Relaxed surfaces of Y2Mo3O12 (Pba2)

Miller indices refer to the conventional cell with roughly a = 10.3 Å, b = 10.3 Å, c = 10.6 Å. A slab's termination, or an adsorbate's site, needn't be the most stable one. Unless it was free, the lattice is the bulk crystal's, which may come from another functional.

A (110) slab (24 Mo, 96 O and 16 Y atoms), relaxed in r2SCAN with the first 78 atoms held:
136
Lattice="10.6012 0 0 0 14.6173 0 0 0 32.6719" pbc="T T F"
O 6.824 1.372 12.266
O 6.756 8.651 12.482
O 0.455 13.264 12.606
Mo 7.822 14.571 12.578
O 0.305 1.947 12.685
O 0.305 5.291 12.678
Mo 7.822 7.284 12.785
O 0.455 8.592 12.757
O 6.756 13.204 12.882
O 6.824 5.867 13.097
O 4.552 2.638 13.566
O 4.552 10.041 13.66
O 8.884 0.224 13.958
Y 5.04 12.324 14.027
O 2.749 12.404 14.008
Y 5.04 4.96 14.082
O 4.447 7.223 14.06
Mo 1.003 12.509 14.093
O 2.749 4.941 14.162
O 8.816 7.626 14.195
Mo 1.003 5.026 14.267
O 0.305 10.919 14.354
O 4.851 14.562 14.614
O 2.307 1.221 14.746
Mo 4.039 1.484 14.847
Mo 4.039 8.755 14.81
Y 0.011 1.279 14.916
O 6.824 11.336 14.93
O 0.455 3.536 15.017
O 6.756 3.812 14.959
Y 0.011 8.686 15.014
O 2.307 8.855 15.074
O 0.515 6.37 15.361
O 0.515 13.598 15.441
O 8.816 2.095 15.979
O 8.884 9.64 16.072
Mo 7.822 3.504 16.325
O 4.851 5.54 16.322
Mo 7.822 11.019 16.347
O 4.447 12.294 16.29
O 4.447 2.229 16.382
O 4.851 8.984 16.35
O 8.884 4.883 16.599
O 8.816 12.428 16.693
O 0.515 0.925 17.231
O 0.515 8.154 17.311
O 2.307 5.668 17.598
O 6.824 3.187 17.742
Y 0.011 5.838 17.658
O 6.756 10.712 17.713
O 0.455 10.988 17.655
Mo 4.039 13.039 17.825
Y 0.011 13.244 17.756
Mo 4.039 5.768 17.862
O 2.307 13.303 17.925
O 4.851 14.579 18.058
O 0.305 3.605 18.318
Mo 1.003 9.498 18.405
O 8.816 6.898 18.477
O 2.749 9.582 18.509
Mo 1.003 2.015 18.579
Y 5.04 2.2 18.645
O 4.447 7.301 18.612
Y 5.04 9.564 18.59
O 2.749 2.119 18.664
O 8.884 14.299 18.714
O 4.552 4.483 19.012
O 4.552 11.885 19.106
O 6.824 8.657 19.575
O 6.756 1.319 19.79
O 0.455 5.932 19.914
Mo 7.822 7.239 19.887
O 0.305 9.232 19.994
O 0.305 12.576 19.987
O 0.455 1.26 20.066
Mo 7.822 14.569 20.094
O 6.756 5.872 20.19
O 6.824 13.152 20.406
O 8.559 9.366 8.266
O 4.521 5.037 8.998
O 4.83 12.77 8.994
O 9.072 11.931 9.443
Mo 8.31 10.294 9.667
O 0.637 8.015 9.965
O 0.526 0.803 10.1
O 6.533 10.298 10.088
O 2.304 13.144 10.099
O 0.172 3.686 10.317
Y 0.05 13.082 10.404
Mo 4.037 13.135 10.437
Mo 4.126 5.735 10.497
Y 0.138 5.968 10.618
O 2.359 5.829 10.657
O 4.86 7.334 10.671
O 0.747 10.995 10.901
O 4.526 0.171 10.997
Mo 0.903 2.225 11.044
O 9.198 9.54 10.982
O 2.68 2.435 11.103
Mo 0.982 9.264 11.205
O 8.806 14.211 11.179
O 2.762 9.223 11.302
Y 4.875 2.252 11.444
O 8.808 6.755 11.394
Y 5.006 9.537 11.384
O 4.491 11.886 11.698
O 4.782 4.544 11.751
O 4.782 9.979 20.92
O 4.491 2.638 20.974
Y 4.875 12.272 21.228
Y 5.006 4.986 21.288
O 8.808 7.768 21.278
O 2.762 5.301 21.37
O 8.806 0.313 21.493
Mo 0.982 5.26 21.467
O 2.68 12.089 21.569
Mo 0.903 12.299 21.628
O 9.198 4.984 21.69
O 4.526 14.353 21.675
O 0.747 3.529 21.771
O 4.86 7.189 22
O 2.359 8.695 22.015
Y 0.138 8.556 22.054
Mo 4.037 1.388 22.235
Mo 4.126 8.788 22.175
Y 0.05 1.441 22.268
O 0.172 10.837 22.355
O 2.304 1.38 22.573
O 6.533 4.226 22.584
O 0.526 13.721 22.572
O 0.637 6.508 22.707
Mo 8.31 4.229 23.005
O 9.072 2.592 23.229
O 4.83 1.754 23.678
O 4.521 9.486 23.674
O 8.559 5.157 24.406
